Relaxed structures from a DFT study of PH3 adsorbed on Si0.5Ge0.5(100)-(2×1), with one Cl on each dimer atom

They can include metastable forms and reference structures, such as a clean host or a free molecule. Learned potentials proposed many of the starting structures, and made any amorphous part.

A slab (Cl8Ge28H19PSi28), relaxed in r2SCAN+rVV10 with the first 32 atoms held:
84
Lattice="11.0667 0 0 0 11.0667 0 0 0 28" pbc="T T F"
H 3.596 0.844 5.008
H 9.13 0.837 5.006
H 4.705 1.918 5.013
H 10.255 1.961 5.027
H 0.814 3.579 5.035
H 6.37 3.603 5.013
H 1.926 4.693 5.019
H 7.489 4.716 5.039
H 9.122 6.337 5.039
H 3.593 6.367 5
H 4.722 7.495 5.027
H 10.248 7.492 5.04
H 0.82 9.111 5.042
H 6.348 9.117 5.04
H 1.931 10.231 5.012
H 7.464 10.232 5.009
Ge 2.767 0 5.954
Ge 8.3 0 5.954
Si 0 2.767 5.954
Ge 5.533 2.767 5.954
Ge 2.767 5.533 5.954
Si 8.3 5.533 5.954
Si 0 8.3 5.954
Si 5.533 8.3 5.954
Si 1.383 1.383 7.337
Ge 6.917 1.383 7.337
Si 4.15 4.15 7.337
Ge 9.683 4.15 7.337
Si 1.383 6.917 7.337
Si 6.917 6.917 7.337
Ge 4.15 9.683 7.337
Ge 9.683 9.683 7.337
Si 2.725 2.804 8.667
Si 0.047 5.513 8.697
Ge 5.537 5.533 8.717
Ge 2.753 8.28 8.735
Si 8.258 8.301 8.681
Si 5.546 11.048 8.709
Ge 0.001 0.043 8.757
Ge 8.331 2.743 8.78
Ge 4.114 1.383 9.986
Ge 9.66 6.898 9.986
Si 1.366 4.126 10.12
Si 6.937 4.163 10.061
Si 1.4 9.702 10.059
Si 9.715 1.4 10.215
Ge 4.163 6.922 10.208
Ge 6.904 9.665 10.156
Ge 5.537 2.774 11.367
Si 8.28 5.541 11.373
Ge 11.054 8.321 11.365
Si 2.769 11.056 11.375
Si 0.035 2.766 11.565
Ge 2.729 5.491 11.589
Si 5.537 8.307 11.628
Ge 8.337 11.06 11.613
Si 1.435 1.296 12.824
Si 6.969 6.846 12.845
Si 4.104 9.768 12.845
Ge 6.832 1.415 12.926
Ge 4.218 4.097 12.932
Ge 9.654 4.229 12.86
Ge 1.295 6.963 12.917
Si 9.773 9.628 12.894
Si 5.015 0.444 14.128
Ge 3.27 2.181 14.113
Ge 7.76 3.327 14.127
Si 6.036 5.096 14.122
Si 10.55 6.035 14.146
Ge 8.814 7.778 14.086
Ge 2.249 8.878 14.092
Si 0.481 10.607 14.077
Cl 11.049 0.063 15.994
Cl 5.554 5.625 16.039
Cl 5.503 10.991 16.045
Cl 2.717 2.684 16.142
Cl 11.013 5.539 16.075
Cl 8.246 8.306 16.107
Cl 2.755 8.396 16.138
Cl 8.278 2.854 16.174
H 8.378 0.255 17.64
P 8.136 10.589 18.829
H 9.459 10.078 18.878
H 8.445 0.627 19.667

A slab (Cl8Ge28H19PSi28), relaxed in r2SCAN+rVV10 with the first 32 atoms held:
84
Lattice="11.0667 0 0 0 11.0667 0 0 0 28" pbc="T T F"
H 3.596 0.844 5.008
H 9.13 0.837 5.006
H 4.705 1.918 5.013
H 10.255 1.961 5.027
H 0.814 3.579 5.035
H 6.37 3.603 5.013
H 1.926 4.693 5.019
H 7.489 4.716 5.039
H 9.122 6.337 5.039
H 3.593 6.367 5
H 4.722 7.495 5.027
H 10.248 7.492 5.04
H 0.82 9.111 5.042
H 6.348 9.117 5.04
H 1.931 10.231 5.012
H 7.464 10.232 5.009
Ge 2.767 0 5.954
Ge 8.3 0 5.954
Si 0 2.767 5.954
Ge 5.533 2.767 5.954
Ge 2.767 5.533 5.954
Si 8.3 5.533 5.954
Si 0 8.3 5.954
Si 5.533 8.3 5.954
Si 1.383 1.383 7.337
Ge 6.917 1.383 7.337
Si 4.15 4.15 7.337
Ge 9.683 4.15 7.337
Si 1.383 6.917 7.337
Si 6.917 6.917 7.337
Ge 4.15 9.683 7.337
Ge 9.683 9.683 7.337
Si 2.725 2.804 8.668
Si 0.047 5.514 8.697
Ge 5.537 5.533 8.717
Ge 2.753 8.28 8.735
Si 8.258 8.301 8.682
Si 5.546 11.048 8.71
Ge 0.002 0.044 8.757
Ge 8.331 2.743 8.78
Ge 4.114 1.383 9.986
Ge 9.659 6.897 9.987
Si 1.366 4.126 10.12
Si 6.937 4.164 10.061
Si 1.401 9.702 10.059
Si 9.715 1.401 10.216
Ge 4.163 6.922 10.209
Ge 6.904 9.665 10.156
Ge 5.537 2.774 11.367
Si 8.281 5.541 11.375
Ge 11.054 8.321 11.364
Si 2.769 11.057 11.376
Si 0.035 2.766 11.566
Ge 2.729 5.491 11.589
Si 5.537 8.307 11.63
Ge 8.337 11.061 11.612
Si 1.434 1.296 12.825
Si 6.969 6.846 12.847
Si 4.104 9.769 12.847
Ge 6.832 1.415 12.925
Ge 4.218 4.098 12.933
Ge 9.654 4.228 12.862
Ge 1.294 6.963 12.917
Si 9.773 9.628 12.893
Si 5.016 0.445 14.129
Ge 3.27 2.181 14.113
Ge 7.761 3.324 14.131
Si 6.038 5.093 14.121
Si 10.549 6.035 14.148
Ge 8.814 7.78 14.087
Ge 2.246 8.88 14.09
Si 0.479 10.608 14.079
Cl 11.049 0.066 15.995
Cl 5.559 5.622 16.04
Cl 5.508 10.998 16.046
Cl 2.72 2.687 16.142
Cl 11.011 5.541 16.077
Cl 8.261 8.33 16.106
Cl 2.75 8.391 16.138
Cl 8.27 2.845 16.176
H 5.218 8.181 17.803
H 6.633 7.205 18.937
P 6.071 8.507 18.887
H 5.082 8.204 19.86

A slab (Cl8Ge28H19PSi28), relaxed in r2SCAN+rVV10 with the first 32 atoms held:
84
Lattice="11.0667 0 0 0 11.0667 0 0 0 28" pbc="T T F"
H 3.596 0.844 5.008
H 9.13 0.837 5.006
H 4.705 1.918 5.013
H 10.255 1.961 5.027
H 0.814 3.579 5.035
H 6.37 3.603 5.013
H 1.926 4.693 5.019
H 7.489 4.716 5.039
H 9.122 6.337 5.039
H 3.593 6.367 5
H 4.722 7.495 5.027
H 10.248 7.492 5.04
H 0.82 9.111 5.042
H 6.348 9.117 5.04
H 1.931 10.231 5.012
H 7.464 10.232 5.009
Ge 2.767 0 5.954
Ge 8.3 0 5.954
Si 0 2.767 5.954
Ge 5.533 2.767 5.954
Ge 2.767 5.533 5.954
Si 8.3 5.533 5.954
Si 0 8.3 5.954
Si 5.533 8.3 5.954
Si 1.383 1.383 7.337
Ge 6.917 1.383 7.337
Si 4.15 4.15 7.337
Ge 9.683 4.15 7.337
Si 1.383 6.917 7.337
Si 6.917 6.917 7.337
Ge 4.15 9.683 7.337
Ge 9.683 9.683 7.337
Si 2.725 2.804 8.667
Si 0.047 5.514 8.697
Ge 5.537 5.533 8.716
Ge 2.753 8.281 8.735
Si 8.258 8.302 8.681
Si 5.546 11.048 8.709
Ge 0.001 0.044 8.756
Ge 8.331 2.743 8.779
Ge 4.114 1.383 9.985
Ge 9.66 6.898 9.986
Si 1.366 4.126 10.119
Si 6.937 4.164 10.06
Si 1.4 9.702 10.058
Si 9.714 1.4 10.215
Ge 4.163 6.923 10.207
Ge 6.905 9.665 10.156
Ge 5.538 2.774 11.366
Si 8.28 5.541 11.372
Ge 11.054 8.322 11.364
Si 2.769 11.057 11.373
Si 0.034 2.766 11.563
Ge 2.728 5.492 11.587
Si 5.537 8.307 11.628
Ge 8.338 11.061 11.613
Si 1.434 1.296 12.821
Si 6.969 6.847 12.845
Si 4.103 9.768 12.844
Ge 6.833 1.416 12.926
Ge 4.218 4.099 12.93
Ge 9.654 4.229 12.859
Ge 1.296 6.964 12.915
Si 9.774 9.629 12.894
Si 5.012 0.447 14.123
Ge 3.268 2.184 14.109
Ge 7.76 3.328 14.128
Si 6.036 5.095 14.12
Si 10.551 6.034 14.144
Ge 8.815 7.777 14.084
Ge 2.248 8.879 14.09
Si 0.482 10.609 14.077
Cl 11.056 0.074 15.992
Cl 5.552 5.626 16.036
Cl 5.493 11.005 16.046
Cl 2.717 2.686 16.138
Cl 11.014 5.538 16.072
Cl 8.26 8.312 16.107
Cl 2.756 8.394 16.135
Cl 8.284 2.861 16.175
H 8.163 10.953 17.526
P 8.569 0.363 18.797
H 7.282 0.881 19.097
H 8.306 10.188 19.434

A slab (Cl8Ge28H19PSi28), relaxed in r2SCAN+rVV10 with the first 32 atoms held:
84
Lattice="11.0667 0 0 0 11.0667 0 0 0 28" pbc="T T F"
H 3.596 0.844 5.008
H 9.13 0.837 5.006
H 4.705 1.918 5.013
H 10.255 1.961 5.027
H 0.814 3.579 5.035
H 6.37 3.603 5.013
H 1.926 4.693 5.019
H 7.489 4.716 5.039
H 9.122 6.337 5.039
H 3.593 6.367 5
H 4.722 7.495 5.027
H 10.248 7.492 5.04
H 0.82 9.111 5.042
H 6.348 9.117 5.04
H 1.931 10.231 5.012
H 7.464 10.232 5.009
Ge 2.767 0 5.954
Ge 8.3 0 5.954
Si 0 2.767 5.954
Ge 5.533 2.767 5.954
Ge 2.767 5.533 5.954
Si 8.3 5.533 5.954
Si 0 8.3 5.954
Si 5.533 8.3 5.954
Si 1.383 1.383 7.337
Ge 6.917 1.383 7.337
Si 4.15 4.15 7.337
Ge 9.683 4.15 7.337
Si 1.383 6.917 7.337
Si 6.917 6.917 7.337
Ge 4.15 9.683 7.337
Ge 9.683 9.683 7.337
Si 2.729 2.799 8.668
Si 0.044 5.511 8.698
Ge 5.535 5.531 8.713
Ge 2.743 8.293 8.74
Si 8.261 8.3 8.678
Si 5.535 11.053 8.717
Ge 0.011 0.037 8.756
Ge 8.34 2.741 8.774
Ge 4.074 1.354 10.011
Si 6.947 4.166 10.047
Ge 9.655 6.894 9.988
Si 1.354 4.105 10.114
Si 1.414 9.724 10.087
Ge 6.913 9.671 10.146
Si 9.742 1.413 10.206
Ge 4.156 6.923 10.196
Ge 5.556 2.748 11.326
Si 8.27 5.543 11.379
Ge 11.059 8.317 11.355
Si 2.665 0.071 11.469
Si 0.031 2.775 11.596
Ge 2.709 5.482 11.565
Si 5.527 8.319 11.601
Ge 8.377 11.065 11.587
Si 6.953 6.873 12.819
Si 4.095 9.782 12.789
Ge 6.887 1.424 12.895
Ge 4.253 4.109 12.865
Ge 9.661 4.256 12.889
Ge 1.292 6.948 12.911
Si 9.8 9.641 12.887
Si 1.317 1.421 13.111
Ge 3.396 2.147 14.025
Si 5.09 0.411 14.067
Ge 7.758 3.346 14.127
Si 6.04 5.103 14.076
Ge 8.783 7.818 14.051
Ge 2.3 8.839 14.06
Si 0.516 10.522 14.147
Si 10.52 6.095 14.163
Cl 0.357 2.76 14.937
Cl 5.452 5.564 16.005
Cl 5.484 11.009 16.041
Cl 2.881 8.315 16.092
Cl 8.123 8.337 16.054
Cl 0.024 10.683 16.143
Cl 8.072 2.876 16.223
Cl 10.917 5.844 16.165
P 3.076 2.698 16.305
H 2.493 3.947 16.555
H 2.3 1.776 17.022
H 4.29 2.741 17.018

A slab (Cl8Ge28H19PSi28), relaxed in r2SCAN+rVV10 with the first 32 atoms held:
84
Lattice="11.0667 0 0 0 11.0667 0 0 0 28" pbc="T T F"
H 3.596 0.844 5.008
H 9.13 0.837 5.006
H 4.705 1.918 5.013
H 10.255 1.961 5.027
H 0.814 3.579 5.035
H 6.37 3.603 5.013
H 1.926 4.693 5.019
H 7.489 4.716 5.039
H 9.122 6.337 5.039
H 3.593 6.367 5
H 4.722 7.495 5.027
H 10.248 7.492 5.04
H 0.82 9.111 5.042
H 6.348 9.117 5.04
H 1.931 10.231 5.012
H 7.464 10.232 5.009
Ge 2.767 0 5.954
Ge 8.3 0 5.954
Si 0 2.767 5.954
Ge 5.533 2.767 5.954
Ge 2.767 5.533 5.954
Si 8.3 5.533 5.954
Si 0 8.3 5.954
Si 5.533 8.3 5.954
Si 1.383 1.383 7.337
Ge 6.917 1.383 7.337
Si 4.15 4.15 7.337
Ge 9.683 4.15 7.337
Si 1.383 6.917 7.337
Si 6.917 6.917 7.337
Ge 4.15 9.683 7.337
Ge 9.683 9.683 7.337
Si 2.73 2.8 8.668
Si 0.039 5.518 8.702
Ge 5.544 5.528 8.716
Ge 2.757 8.281 8.729
Si 8.263 8.295 8.681
Si 5.543 11.047 8.709
Ge 0.004 0.04 8.756
Ge 8.323 2.752 8.782
Ge 4.107 1.371 9.995
Ge 9.628 6.872 10.006
Si 1.375 4.132 10.111
Si 6.948 4.181 10.081
Ge 6.891 9.645 10.145
Si 1.416 9.706 10.056
Si 9.707 1.399 10.205
Ge 4.187 6.94 10.194
Ge 0.004 8.299 11.332
Ge 5.543 2.769 11.356
Si 8.193 5.607 11.448
Si 2.78 11.038 11.405
Si 0.028 2.774 11.537
Ge 2.764 5.502 11.563
Ge 8.317 11.048 11.589
Si 5.53 8.319 11.652
Si 1.422 1.316 12.794
Ge 9.647 4.237 12.805
Si 9.797 9.635 12.838
Ge 6.828 1.399 12.919
Ge 4.242 4.114 12.917
Ge 1.343 6.975 12.895
Si 4.131 9.776 12.924
Si 6.868 6.938 13.064
Ge 8.912 7.742 14.001
Si 0.478 10.618 14.032
Ge 3.235 2.228 14.073
Ge 7.81 3.285 14.097
Si 10.611 6.004 14.09
Ge 2.238 8.898 14.108
Si 4.986 0.517 14.161
Si 6.07 5.013 14.177
Cl 5.828 8.337 14.924
Cl 10.939 0.025 15.956
Cl 2.575 2.74 16.077
Cl 8.396 2.778 16.13
Cl 10.98 5.543 16.07
Cl 5.406 0.32 16.166
Cl 5.597 5.21 16.173
Cl 2.511 8.434 16.21
P 8.546 8.301 16.268
H 7.956 9.546 16.52
H 7.767 7.364 16.96
H 9.753 8.339 16.993
